Relaxed structures from a DFT study of Au on Ir's site at the 1/2⟨110⟩ 60° dislocation in Ir (Fm-3m)

They can include metastable forms and reference structures, such as a clean host or a free molecule. Learned potentials proposed many of the starting structures, and made any amorphous part.

The defect in the dipole's cell (AuIr629), relaxed in PBEsol with the first 426 atoms held:
630
Lattice="41.2196 0 -0.6772 1.2199 26.5685 0.7014 0 0 8.1259" pbc="T T T"
Ir 32.51 5.323 -0.163
Ir 27.737 5.492 -0.171
Ir 22.82 5.698 -0.175
Ir 40.429 3.069 -0.131
Ir 37.247 5.254 -0.142
Ir 34.148 7.5 -0.118
Ir 38.822 7.468 -0.115
Ir 29.502 7.641 -0.119
Ir 24.94 7.872 -0.109
Ir 20.484 8.04 -0.073
Ir 35.735 9.694 -0.085
Ir 40.367 9.702 -0.11
Ir 31.114 9.81 -0.072
Ir 26.536 10.019 -0.053
Ir 16.011 7.983 0.024
Ir 21.998 10.23 -0.01
Ir 23.564 12.403 0.025
Ir 17.475 10.246 0.074
Ir 19.005 12.484 0.07
Ir 15.953 14.682 0.139
Ir 20.551 14.695 0.09
Ir 22.118 16.889 0.12
Ir 12.946 10.178 0.213
Ir 14.444 12.432 0.158
Ir 11.351 14.57 0.23
Ir 11.497 7.925 0.259
Ir 9.859 12.287 0.304
Ir 8.376 9.992 0.387
Ir 5.27 12.09 0.448
Ir 6.76 14.384 0.36
Ir 3.665 16.476 0.445
Ir 2.274 7.549 0.544
Ir 6.922 7.704 0.468
Ir 3.773 9.811 0.503
Ir 2.172 14.21 0.516
Ir 2.463 0.949 0.604
Ir 3.997 3.19 0.607
Ir 0.762 5.301 0.563
Ir 5.506 5.436 0.586
Ir 0.671 11.952 0.553
Ir 7.292 1.122 0.678
Ir 8.803 3.365 0.669
Ir 10.305 5.602 0.677
Ir 12.145 1.304 0.775
Ir 17.028 1.386 0.948
Ir 13.699 3.519 0.879
Ir 21.9 1.357 1.022
Ir 18.641 3.585 1.041
Ir 23.597 3.489 1.104
Ir 15.245 5.711 1.092
Ir 38.034 3.048 1.187
Ir 34.88 5.274 1.2
Ir 39.614 5.263 1.228
Ir 30.131 5.398 1.186
Ir 25.317 5.599 1.183
Ir 20.22 5.746 1.175
Ir 36.484 7.469 1.239
Ir 41.159 7.496 1.235
Ir 31.819 7.558 1.235
Ir 27.206 7.746 1.238
Ir 18.258 8.008 1.315
Ir 22.705 7.995 1.259
Ir 33.421 9.737 1.276
Ir 38.051 9.682 1.26
Ir 28.818 9.905 1.289
Ir 24.265 10.141 1.319
Ir 39.591 11.913 1.266
Ir 3.972 20.985 1.343
Ir 2.131 25.277 1.271
Ir 19.733 10.259 1.379
Ir 25.842 12.299 1.363
Ir 21.284 12.469 1.398
Ir 22.851 14.649 1.43
Ir 5.482 23.209 1.39
Ir 6.988 25.452 1.382
Ir 13.752 7.978 1.495
Ir 15.216 10.219 1.49
Ir 16.726 12.467 1.462
Ir 13.652 14.636 1.533
Ir 18.251 14.704 1.465
Ir 15.171 16.891 1.512
Ir 19.802 16.921 1.481
Ir 12.038 19.034 1.535
Ir 16.707 19.131 1.51
Ir 21.382 19.122 1.511
Ir 8.789 21.141 1.481
Ir 13.537 21.285 1.504
Ir 18.272 21.353 1.531
Ir 10.291 23.387 1.456
Ir 15.081 23.522 1.514
Ir 11.82 25.629 1.454
Ir 12.154 12.372 1.579
Ir 9.054 14.484 1.645
Ir 10.546 16.768 1.584
Ir 7.398 18.868 1.626
Ir 19.867 23.557 1.579
Ir 16.652 25.742 1.564
Ir 21.483 25.749 1.647
Ir 9.222 7.81 1.74
Ir 10.664 10.097 1.656
Ir 7.565 12.187 1.735
Ir 5.95 16.577 1.71
Ir 6.079 9.893 1.807
Ir 4.466 14.286 1.794
Ir 0.049 0.886 1.904
Ir 1.602 3.119 1.934
Ir 3.131 5.362 1.928
Ir 4.603 7.618 1.871
Ir 1.461 9.747 1.895
Ir 2.972 12.011 1.86
Ir 1.386 16.41 1.887
Ir 2.84 18.652 1.851
Ir 4.875 1.031 1.997
Ir 6.399 3.274 1.99
Ir 7.892 5.521 1.958
Ir 9.719 1.218 2.072
Ir 11.224 3.461 2.081
Ir 14.583 1.353 2.225
Ir 19.468 1.397 2.347
Ir 16.165 3.555 2.34
Ir 12.782 5.647 2.277
Ir 21.138 3.581 2.435
Ir 32.51 5.323 2.546
Ir 27.737 5.492 2.538
Ir 17.706 5.741 2.507
Ir 22.82 5.698 2.534
Ir 40.429 3.069 2.577
Ir 37.247 5.254 2.567
Ir 34.148 7.5 2.59
Ir 38.822 7.468 2.594
Ir 29.502 7.641 2.589
Ir 24.94 7.872 2.6
Ir 20.484 8.04 2.636
Ir 35.735 9.694 2.624
Ir 40.367 9.702 2.598
Ir 31.114 9.81 2.636
Ir 16.011 7.983 2.732
Ir 26.536 10.019 2.656
Ir 21.998 10.23 2.698
Ir 23.564 12.403 2.733
Ir 3.046 23.114 2.665
Ir 4.559 25.355 2.693
Ir 17.475 10.246 2.783
Ir 19.005 12.484 2.778
Ir 15.953 14.682 2.848
Ir 20.551 14.695 2.799
Ir 17.486 16.921 2.847
Ir 22.118 16.889 2.828
Ir 6.395 21.055 2.807
Ir 11.166 21.22 2.848
Ir 7.888 23.301 2.78
Ir 12.688 23.464 2.837
Ir 9.407 25.544 2.772
Ir 12.946 10.178 2.922
Ir 14.444 12.432 2.867
Ir 11.351 14.57 2.938
Ir 12.857 16.839 2.896
Ir 9.711 18.96 2.923
Ir 14.371 19.093 2.871
Ir 19.045 19.142 2.863
Ir 15.905 21.333 2.87
Ir 20.639 21.343 2.898
Ir 17.475 23.554 2.904
Ir 14.233 25.7 2.857
Ir 11.497 7.925 2.968
Ir 9.859 12.287 3.013
Ir 8.244 16.68 2.993
Ir 19.07 25.762 2.969
Ir 8.376 9.992 3.096
Ir 6.76 14.384 3.069
Ir 5.106 18.754 3.079
Ir 6.922 7.704 3.177
Ir 3.773 9.811 3.212
Ir 5.27 12.09 3.156
Ir 2.172 14.21 3.225
Ir 3.665 16.476 3.154
Ir 2.463 0.949 3.312
Ir 3.997 3.19 3.316
Ir 0.762 5.301 3.272
Ir 5.506 5.436 3.295
Ir 2.274 7.549 3.253
Ir 0.671 11.952 3.262
Ir 7.292 1.122 3.386
Ir 8.803 3.365 3.377
Ir 10.305 5.602 3.386
Ir 12.145 1.304 3.484
Ir 13.699 3.519 3.587
Ir 17.028 1.386 3.657
Ir 21.9 1.357 3.731
Ir 18.641 3.585 3.749
Ir 23.597 3.489 3.813
Ir 15.245 5.711 3.801
Ir 38.034 3.048 3.895
Ir 34.88 5.274 3.908
Ir 39.614 5.263 3.937
Ir 30.131 5.398 3.894
Ir 25.317 5.599 3.892
Ir 20.22 5.746 3.883
Ir 36.484 7.469 3.947
Ir 41.159 7.496 3.944
Ir 31.819 7.558 3.943
Ir 27.206 7.746 3.947
Ir 18.258 8.008 4.023
Ir 22.705 7.995 3.968
Ir 33.421 9.737 3.985
Ir 38.051 9.682 3.968
Ir 28.818 9.905 3.998
Ir 24.265 10.141 4.028
Ir 39.591 11.913 3.974
Ir 2.131 25.277 3.98
Ir 19.733 10.259 4.088
Ir 25.842 12.299 4.071
Ir 21.284 12.469 4.106
Ir 22.851 14.649 4.139
Ir 3.972 20.985 4.051
Ir 5.482 23.209 4.098
Ir 6.988 25.452 4.091
Ir 13.752 7.978 4.203
Ir 15.216 10.219 4.199
Ir 16.726 12.467 4.17
Ir 13.652 14.636 4.241
Ir 18.251 14.704 4.174
Ir 15.171 16.891 4.221
Ir 19.802 16.921 4.19
Ir 12.038 19.034 4.244
Ir 16.707 19.132 4.218
Ir 21.382 19.122 4.219
Ir 8.789 21.141 4.19
Ir 13.537 21.285 4.213
Ir 18.272 21.353 4.239
Ir 10.291 23.387 4.164
Ir 15.081 23.522 4.222
Ir 11.82 25.629 4.163
Ir 12.154 12.372 4.288
Ir 10.546 16.768 4.292
Ir 7.398 18.868 4.335
Ir 19.867 23.557 4.287
Ir 16.652 25.742 4.273
Ir 9.222 7.81 4.449
Ir 10.664 10.097 4.365
Ir 7.565 12.187 4.444
Ir 9.054 14.484 4.353
Ir 5.95 16.577 4.419
Ir 21.483 25.749 4.355
Ir 6.079 9.893 4.516
Ir 4.466 14.286 4.503
Ir 0.049 0.886 4.613
Ir 1.602 3.119 4.642
Ir 3.131 5.362 4.637
Ir 4.603 7.618 4.579
Ir 1.461 9.747 4.604
Ir 2.972 12.011 4.569
Ir 1.386 16.41 4.595
Ir 2.84 18.652 4.56
Ir 4.875 1.031 4.705
Ir 6.399 3.274 4.699
Ir 7.892 5.521 4.667
Ir 9.719 1.218 4.78
Ir 11.224 3.461 4.79
Ir 14.583 1.353 4.933
Ir 16.165 3.555 5.048
Ir 12.782 5.647 4.985
Ir 19.468 1.397 5.056
Ir 21.138 3.581 5.144
Ir 27.737 5.492 5.246
Ir 17.706 5.741 5.216
Ir 22.82 5.698 5.243
Ir 40.429 3.069 5.286
Ir 32.51 5.323 5.254
Ir 37.247 5.254 5.275
Ir 34.148 7.5 5.299
Ir 38.822 7.468 5.302
Ir 29.502 7.641 5.298
Ir 24.94 7.872 5.308
Ir 20.484 8.04 5.344
Ir 35.735 9.694 5.333
Ir 40.367 9.702 5.307
Ir 31.114 9.81 5.345
Ir 16.011 7.983 5.441
Ir 26.536 10.019 5.365
Ir 21.998 10.23 5.407
Ir 23.564 12.403 5.442
Ir 3.046 23.114 5.374
Ir 4.559 25.355 5.402
Ir 17.475 10.246 5.492
Ir 19.005 12.484 5.487
Ir 20.551 14.695 5.508
Ir 22.118 16.889 5.537
Ir 6.395 21.055 5.516
Ir 7.888 23.301 5.489
Ir 12.688 23.464 5.546
Ir 9.407 25.544 5.481
Ir 12.946 10.178 5.63
Ir 14.444 12.432 5.576
Ir 11.351 14.57 5.647
Ir 15.953 14.682 5.556
Ir 12.857 16.839 5.605
Ir 17.486 16.921 5.556
Ir 9.711 18.96 5.631
Ir 14.371 19.093 5.58
Ir 19.045 19.142 5.572
Ir 11.166 21.22 5.557
Ir 15.905 21.333 5.579
Ir 20.639 21.343 5.607
Ir 17.475 23.554 5.613
Ir 14.233 25.7 5.565
Ir 11.497 7.925 5.676
Ir 9.859 12.287 5.722
Ir 8.244 16.68 5.702
Ir 19.07 25.762 5.678
Ir 8.376 9.992 5.804
Ir 6.76 14.384 5.778
Ir 5.106 18.754 5.788
Ir 6.922 7.704 5.885
Ir 3.773 9.811 5.921
Ir 5.27 12.09 5.865
Ir 2.172 14.21 5.933
Ir 3.665 16.476 5.862
Ir 2.463 0.949 6.021
Ir 3.997 3.19 6.024
Ir 0.762 5.301 5.981
Ir 5.506 5.436 6.003
Ir 2.274 7.549 5.961
Ir 0.671 11.952 5.971
Ir 7.292 1.122 6.095
Ir 8.803 3.365 6.086
Ir 10.305 5.602 6.094
Ir 12.145 1.304 6.192
Ir 13.699 3.519 6.296
Ir 17.028 1.386 6.366
Ir 21.9 1.357 6.439
Ir 23.597 3.489 6.521
Ir 18.641 3.585 6.458
Ir 15.245 5.711 6.509
Ir 38.034 3.048 6.604
Ir 34.88 5.274 6.617
Ir 39.614 5.263 6.645
Ir 30.131 5.398 6.603
Ir 25.317 5.599 6.6
Ir 20.22 5.746 6.592
Ir 36.484 7.469 6.656
Ir 41.159 7.496 6.652
Ir 31.819 7.558 6.652
Ir 27.206 7.746 6.655
Ir 18.258 8.008 6.732
Ir 22.705 7.995 6.677
Ir 33.421 9.737 6.694
Ir 38.051 9.682 6.677
Ir 28.818 9.905 6.707
Ir 24.265 10.141 6.737
Ir 39.591 11.913 6.683
Ir 2.131 25.277 6.689
Ir 19.733 10.259 6.796
Ir 25.842 12.299 6.78
Ir 21.284 12.469 6.815
Ir 22.851 14.649 6.848
Ir 3.972 20.985 6.76
Ir 5.482 23.209 6.807
Ir 6.988 25.452 6.799
Ir 13.752 7.978 6.912
Ir 15.216 10.219 6.908
Ir 16.726 12.467 6.879
Ir 18.251 14.704 6.882
Ir 15.171 16.891 6.929
Ir 19.802 16.921 6.899
Ir 16.707 19.132 6.927
Ir 21.382 19.122 6.928
Ir 8.789 21.141 6.899
Ir 13.537 21.285 6.922
Ir 18.272 21.353 6.948
Ir 10.291 23.387 6.873
Ir 15.081 23.522 6.931
Ir 11.82 25.629 6.871
Ir 12.154 12.372 6.997
Ir 13.652 14.636 6.95
Ir 10.546 16.768 7.001
Ir 7.398 18.868 7.043
Ir 12.038 19.034 6.952
Ir 19.867 23.557 6.996
Ir 16.652 25.742 6.982
Ir 10.664 10.097 7.074
Ir 9.054 14.484 7.062
Ir 5.95 16.577 7.128
Ir 21.483 25.749 7.064
Ir 9.222 7.81 7.158
Ir 6.079 9.893 7.224
Ir 7.565 12.187 7.153
Ir 4.466 14.286 7.211
Ir 0.049 0.886 7.322
Ir 3.131 5.362 7.346
Ir 4.603 7.618 7.288
Ir 1.461 9.747 7.313
Ir 2.972 12.011 7.277
Ir 1.386 16.41 7.304
Ir 2.84 18.652 7.269
Ir 4.875 1.031 7.414
Ir 1.602 3.119 7.351
Ir 6.399 3.274 7.407
Ir 7.892 5.521 7.376
Ir 9.719 1.218 7.489
Ir 11.224 3.461 7.498
Ir 14.583 1.353 7.642
Ir 12.782 5.647 7.694
Ir 19.468 1.397 7.765
Ir 16.165 3.555 7.757
Ir 21.138 3.581 7.852
Ir 17.706 5.741 7.925
Ir 3.046 23.114 8.083
Ir 4.559 25.355 8.11
Ir 6.395 21.055 8.225
Ir 7.888 23.301 8.198
Ir 9.407 25.544 8.19
Ir 12.857 16.839 8.313
Ir 17.486 16.921 8.265
Ir 9.711 18.96 8.34
Ir 14.371 19.093 8.289
Ir 19.045 19.142 8.28
Ir 11.166 21.22 8.266
Ir 15.905 21.333 8.287
Ir 20.639 21.343 8.316
Ir 12.688 23.464 8.254
Ir 17.475 23.554 8.321
Ir 14.233 25.7 8.274
Ir 8.244 16.68 8.411
Ir 19.07 25.762 8.387
Ir 5.106 18.754 8.497
Ir 34.022 0.873 -0.257
Ir 29.192 1.039 -0.29
Ir 24.336 1.261 -0.313
Ir 38.854 0.861 -0.188
Ir 35.644 3.058 -0.192
Ir 30.856 3.166 -0.221
Ir 26.028 3.374 -0.239
Ir 37.292 11.903 -0.064
Ir 38.822 14.135 -0.054
Ir 40.338 16.378 -0.076
Ir 41.803 18.625 -0.056
Ir 32.692 11.981 -0.033
Ir 28.117 12.179 -0.008
Ir 34.264 14.151 0.002
Ir 29.705 14.343 0.035
Ir 35.817 16.357 0.023
Ir 25.143 14.568 0.063
Ir 31.276 16.493 0.079
Ir 26.722 16.737 0.107
Ir 32.85 18.603 0.144
Ir 37.298 18.593 0.091
Ir 28.333 18.898 0.156
Ir 23.712 19.074 0.159
Ir 35.37 20.868 0.238
Ir 30.115 21.037 0.218
Ir 25.373 21.24 0.207
Ir 40.255 20.883 0.277
Ir 31.886 23.178 0.311
Ir 27.051 23.38 0.27
Ir 28.731 25.497 0.34
Ir 23.893 25.695 0.314
Ir 36.878 23.04 0.357
Ir 38.485 25.23 0.435
Ir 33.606 25.27 0.366
Ir 41.788 23.075 0.471
Ir 36.434 0.849 1.124
Ir 31.613 0.936 1.079
Ir 26.766 1.15 1.053
Ir 33.252 3.095 1.145
Ir 28.448 3.265 1.123
Ir 34.993 11.923 1.308
Ir 30.399 12.07 1.334
Ir 36.543 14.128 1.333
Ir 41.103 14.16 1.254
Ir 38.077 16.358 1.335
Ir 31.983 14.23 1.374
Ir 27.428 14.464 1.405
Ir 33.551 16.396 1.41
Ir 29.008 16.628 1.45
Ir 39.545 18.616 1.393
Ir 24.425 16.826 1.468
Ir 35.073 18.581 1.474
Ir 30.613 18.786 1.498
Ir 26.03 18.997 1.512
Ir 32.623 20.936 1.602
Ir 37.81 20.867 1.59
Ir 27.758 21.151 1.567
Ir 23.003 21.307 1.555
Ir 29.468 23.273 1.633
Ir 24.649 23.468 1.614
Ir 34.345 23.034 1.658
Ir 39.335 23.054 1.747
Ir 31.164 25.379 1.704
Ir 26.31 25.605 1.683
Ir 36.036 25.218 1.754
Ir 40.915 25.245 1.85
Ir 29.198 1.03 2.417
Ir 24.335 1.262 2.395
Ir 1.488 20.935 2.426
Ir 34.021 0.87 2.451
Ir 38.852 0.858 2.52
Ir 35.642 3.057 2.517
Ir 30.854 3.168 2.487
Ir 26.029 3.373 2.469
Ir 37.292 11.904 2.644
Ir 40.338 16.378 2.633
Ir 32.693 11.981 2.676
Ir 28.117 12.18 2.701
Ir 38.823 14.134 2.653
Ir 34.261 14.163 2.711
Ir 29.705 14.348 2.744
Ir 35.819 16.355 2.733
Ir 41.802 18.628 2.653
Ir 25.143 14.569 2.772
Ir 31.28 16.502 2.787
Ir 26.723 16.738 2.815
Ir 32.854 18.635 2.841
Ir 37.301 18.595 2.799
Ir 28.333 18.896 2.864
Ir 23.712 19.075 2.867
Ir 35.235 20.873 2.928
Ir 30.165 21.046 2.919
Ir 25.39 21.24 2.915
Ir 40.245 20.885 2.983
Ir 31.904 23.151 3.003
Ir 27.054 23.383 2.979
Ir 22.258 23.53 2.954
Ir 28.729 25.5 3.048
Ir 23.893 25.695 3.022
Ir 36.85 23.018 3.058
Ir 38.469 25.219 3.142
Ir 33.609 25.265 3.082
Ir 41.795 23.073 3.178
Ir 36.433 0.848 3.831
Ir 31.613 0.936 3.787
Ir 26.767 1.15 3.762
Ir 28.448 3.265 3.832
Ir 33.251 3.095 3.854
Ir 34.993 11.923 4.017
Ir 30.399 12.07 4.042
Ir 36.543 14.127 4.041
Ir 41.103 14.16 3.963
Ir 38.077 16.357 4.043
Ir 31.982 14.231 4.082
Ir 27.427 14.463 4.113
Ir 33.551 16.394 4.12
Ir 39.545 18.616 4.104
Ir 29.007 16.627 4.158
Ir 24.424 16.826 4.177
Ir 35.075 18.576 4.181
Ir 30.612 18.787 4.217
Ir 26.029 18.996 4.221
Ir 32.617 20.912 4.239
Ir 37.818 20.867 4.3
Ir 27.757 21.151 4.271
Ir 23.003 21.306 4.262
Ir 29.471 23.273 4.34
Ir 24.649 23.468 4.322
Ir 34.344 23.019 4.392
Ir 31.165 25.38 4.419
Ir 26.31 25.605 4.391
Ir 39.344 23.053 4.456
Ir 36.032 25.216 4.458
Ir 40.918 25.246 4.557
Ir 29.192 1.04 5.126
Ir 24.336 1.261 5.104
Ir 1.491 20.934 5.137
Ir 34.021 0.872 5.159
Ir 38.855 0.861 5.229
Ir 35.643 3.057 5.225
Ir 30.856 3.167 5.195
Ir 26.028 3.374 5.178
Ir 40.338 16.378 5.342
Ir 37.292 11.903 5.353
Ir 32.692 11.98 5.384
Ir 28.116 12.179 5.41
Ir 38.823 14.134 5.362
Ir 34.264 14.152 5.419
Ir 35.817 16.354 5.443
Ir 41.803 18.626 5.361
Ir 29.705 14.343 5.452
Ir 25.143 14.567 5.481
Ir 31.276 16.492 5.495
Ir 26.721 16.736 5.523
Ir 32.85 18.597 5.53
Ir 37.3 18.593 5.507
Ir 28.331 18.897 5.571
Ir 23.711 19.074 5.576
Ir 35.38 20.861 5.611
Ir 30.11 21.031 5.62
Ir 25.373 21.24 5.623
Ir 40.258 20.882 5.691
Ir 31.882 23.171 5.697
Ir 27.051 23.38 5.687
Ir 22.256 23.53 5.662
Ir 23.893 25.695 5.731
Ir 36.886 23.038 5.764
Ir 38.487 25.23 5.849
Ir 33.602 25.264 5.791
Ir 28.731 25.496 5.757
Ir 41.787 23.076 5.885
Ir 36.432 0.848 6.539
Ir 31.611 0.937 6.496
Ir 26.767 1.15 6.47
Ir 28.449 3.263 6.54
Ir 33.252 3.096 6.563
Ir 34.992 11.924 6.726
Ir 41.103 14.16 6.671
Ir 30.4 12.07 6.751
Ir 36.544 14.126 6.751
Ir 31.983 14.232 6.791
Ir 27.429 14.465 6.822
Ir 33.55 16.398 6.83
Ir 38.077 16.358 6.752
Ir 39.545 18.618 6.813
Ir 29.006 16.624 6.867
Ir 24.425 16.827 6.885
Ir 35.065 18.593 6.892
Ir 30.602 18.768 6.919
Ir 26.031 18.999 6.93
Au 32.718 20.94 6.982
Ir 37.812 20.868 7.008
Ir 27.754 21.15 6.982
Ir 23.004 21.307 6.971
Ir 29.481 23.267 7.048
Ir 24.651 23.468 7.031
Ir 34.462 23.083 7.097
Ir 31.162 25.382 7.122
Ir 26.309 25.605 7.1
Ir 39.34 23.053 7.165
Ir 36.054 25.231 7.169
Ir 40.918 25.247 7.267
Ir 1.48 20.935 7.843
Ir 22.256 23.53 8.37
